Relaxed point defects in PBrS2Zn4 (I-42m)

Each is one defect in a periodic cell, named by the atoms that it adds and removes. Nearby atoms may have rearranged, and its site needn't be the most stable one. Unless it was free, the lattice is the bulk crystal's, which may come from another functional.

S in place of one P atom (Br12P11S25Zn48, charge +1), relaxed in r2SCAN:
96
Lattice="-8.2776 -8.2776 -5.58 8.2776 -8.2776 -5.58 5.5184 -5.5184 11.16" pbc="T T T"
Zn 1.25 -15.304 -9.631
S -0.018 -13.808 -8.397
Zn -3.962 -12.587 -7.083
Zn 1.544 -12.592 -7.077
Br 0.003 -16.552 -5.584
P 2.763 -13.797 -5.591
Br 0 -11.047 -5.591
Br 5.55 -10.996 -5.567
P 2.744 -8.283 -5.584
Zn 3.967 -18.104 -4.075
Zn 1.558 -15.005 -4.089
Zn -1.538 -12.591 -4.087
Zn 3.963 -12.593 -4.085
Zn -3.942 -9.491 -4.09
Zn 1.542 -9.498 -4.089
Zn 7.023 -9.534 -4.051
Zn -1.535 -7.074 -4.093
Zn 3.936 -7.061 -4.1
S 2.769 -16.549 -2.786
S 0.011 -13.796 -2.791
S 5.527 -13.788 -2.799
S -2.757 -11.04 -2.793
S 2.767 -11.035 -2.797
S 8.297 -11.023 -2.816
S -5.535 -8.293 -2.81
S 0.001 -8.283 -2.79
S 5.532 -8.258 -2.819
S -2.757 -5.527 -2.794
S 2.757 -5.512 -2.789
Zn 1.207 -17.749 -1.5
Zn -1.198 -15.343 -1.491
Zn 4.315 -15.326 -1.494
Zn -4.309 -12.242 -1.496
Zn 1.215 -12.241 -1.496
Zn 6.73 -12.242 -1.498
Zn -1.212 -9.825 -1.491
Zn 4.312 -9.825 -1.496
Zn 9.824 -9.828 -1.466
Zn -4.308 -6.731 -1.496
Zn 1.209 -6.737 -1.495
Zn 6.725 -6.728 -1.474
Zn -1.22 -4.334 -1.484
P 5.522 -16.538 -0.005
Br 2.754 -13.793 0.01
Br 8.286 -13.784 0.001
P -0.001 -11.036 -0.005
P 5.531 -11.026 -0.009
Br -2.773 -8.288 0.006
Br 2.772 -8.279 -0.011
P -0.005 -5.534 -0.003
P 5.51 -5.509 0.003
Br 2.72 -2.722 -0.009
Zn 4.303 -17.73 1.483
Zn 1.213 -15.343 1.495
Zn 6.73 -15.329 1.489
Zn -1.211 -12.251 1.47
Zn 4.316 -12.242 1.476
Zn 9.822 -12.247 1.497
Zn 1.218 -9.826 1.477
Zn 6.734 -9.828 1.497
Zn -1.216 -6.741 1.491
Zn 4.312 -6.736 1.493
Zn 1.216 -4.338 1.482
S 8.271 -16.561 2.784
S 2.762 -16.547 2.794
S -0.018 -13.784 2.812
S 5.524 -13.783 2.783
S 11.05 -13.815 2.809
S -2.744 -11.055 2.816
S 2.766 -11.032 2.781
S 8.287 -11.033 2.796
S 0.005 -8.283 2.785
S 5.528 -8.274 2.793
S 2.763 -5.518 2.79
Zn 3.985 -14.994 4.085
Zn 9.457 -15.014 4.086
Zn 1.575 -12.574 4.083
Zn 7.067 -12.576 4.088
Zn 12.531 -12.54 4.054
Zn -1.541 -9.462 4.09
Zn 3.974 -9.481 4.083
Zn 1.548 -7.063 4.088
P 2.764 -13.793 5.574
S 13.79 -13.796 5.577
Br -0.04 -11.077 5.599
Br 11.07 -11.069 5.574
Br 5.517 -11.027 5.593
P 2.744 -8.292 5.575
P 8.28 -8.279 5.59
Br 5.515 -5.52 5.584
P 2.765 -2.766 5.59
Zn 3.968 -7.068 7.04
Zn 1.551 -9.49 7.086
Zn 7.062 -9.487 7.074
S 5.499 -8.262 8.392
Zn 6.769 -6.773 9.634

P in place of one S atom (Br12P13S23Zn48, charge -1), relaxed in r2SCAN:
96
Lattice="-8.2776 -8.2776 -5.58 8.2776 -8.2776 -5.58 5.5184 -5.5184 11.16" pbc="T T T"
Zn 1.142 -15.312 -9.632
P -0.001 -13.793 -8.375
Zn 1.562 -18.083 -7.066
Zn -1.509 -14.932 -7.107
Zn -3.942 -12.572 -7.072
Zn 1.508 -12.648 -7.113
P 2.775 -13.766 -5.575
Br 5.524 -11.03 -5.584
P -2.763 -8.287 -5.576
P 2.76 -8.281 -5.573
Br -0.015 -11.02 -5.528
Zn 3.968 -18.105 -4.079
Zn 1.556 -14.998 -4.119
Zn -1.563 -12.605 -4.106
Zn 3.977 -12.577 -4.079
Zn -3.966 -9.494 -4.077
Zn 1.536 -9.495 -4.092
Zn 7.063 -9.444 -4.087
Zn -1.565 -7.074 -4.079
Zn 3.996 -7.074 -4.096
S 2.762 -16.544 -2.796
S -0.001 -13.801 -2.795
S 5.542 -13.772 -2.79
S -2.751 -11.047 -2.783
S 2.752 -11.035 -2.779
S 8.28 -11.014 -2.787
S -5.509 -8.294 -2.804
S 0.002 -8.266 -2.777
S 5.507 -8.286 -2.77
S -2.77 -5.518 -2.793
S 2.775 -5.517 -2.795
Zn 4.315 -20.865 -1.471
Zn 1.216 -17.769 -1.495
Zn -1.209 -15.344 -1.495
Zn 4.316 -15.325 -1.509
Zn 1.199 -12.25 -1.495
Zn -4.31 -12.239 -1.488
Zn 6.741 -12.223 -1.487
Zn -1.212 -9.823 -1.485
Zn 4.314 -9.825 -1.493
Zn -4.349 -6.727 -1.504
Zn 1.22 -6.71 -1.492
Zn -1.219 -4.316 -1.494
P 5.489 -16.536 -0.013
Br 2.751 -13.791 -0.001
Br 8.278 -13.791 0.002
P -0.007 -11.04 0.004
P 5.51 -11.04 0.01
P 11.035 -11.036 0.007
Br -2.764 -8.272 0.009
Br 2.744 -8.282 0.01
Br 8.281 -8.299 0.043
P 0 -5.511 0.003
P 5.489 -5.548 0.009
Br 2.755 -2.761 0.007
Zn 4.37 -17.8 1.524
Zn 6.728 -15.38 1.492
Zn 1.211 -15.349 1.498
Zn 4.314 -12.264 1.499
Zn 9.825 -12.251 1.495
Zn -1.223 -12.243 1.498
Zn 1.205 -9.832 1.5
Zn 6.736 -9.822 1.49
Zn -1.209 -6.728 1.492
Zn 4.285 -6.725 1.51
Zn 1.2 -4.293 1.501
S 2.751 -16.537 2.777
S 8.29 -16.538 2.803
S -0.009 -13.793 2.783
S 5.515 -13.817 2.797
S 11.047 -13.791 2.788
S -2.759 -11.031 2.797
S 2.761 -11.046 2.79
S 8.269 -11.047 2.795
S -0.001 -8.278 2.791
S 5.51 -8.282 2.797
S 2.741 -5.51 2.809
Zn 3.964 -15.037 4.107
Zn 9.488 -14.998 4.082
Zn 1.537 -12.588 4.103
Zn 7.063 -12.607 4.09
Zn -1.554 -9.483 4.113
Zn 3.96 -9.494 4.092
Zn 1.543 -7.074 4.098
Br 0.025 -11.028 5.534
Br 11.013 -11.043 5.531
P -2.733 -13.812 5.565
Br 5.511 -11.045 5.582
P 2.753 -8.285 5.584
P 8.277 -8.276 5.575
Br 5.512 -5.523 5.584
Zn 1.519 -9.485 7.072
Zn 7.078 -9.5 7.063
Zn 3.961 -7.073 7.076
S 5.517 -8.299 8.352
Zn 6.721 -6.744 9.65
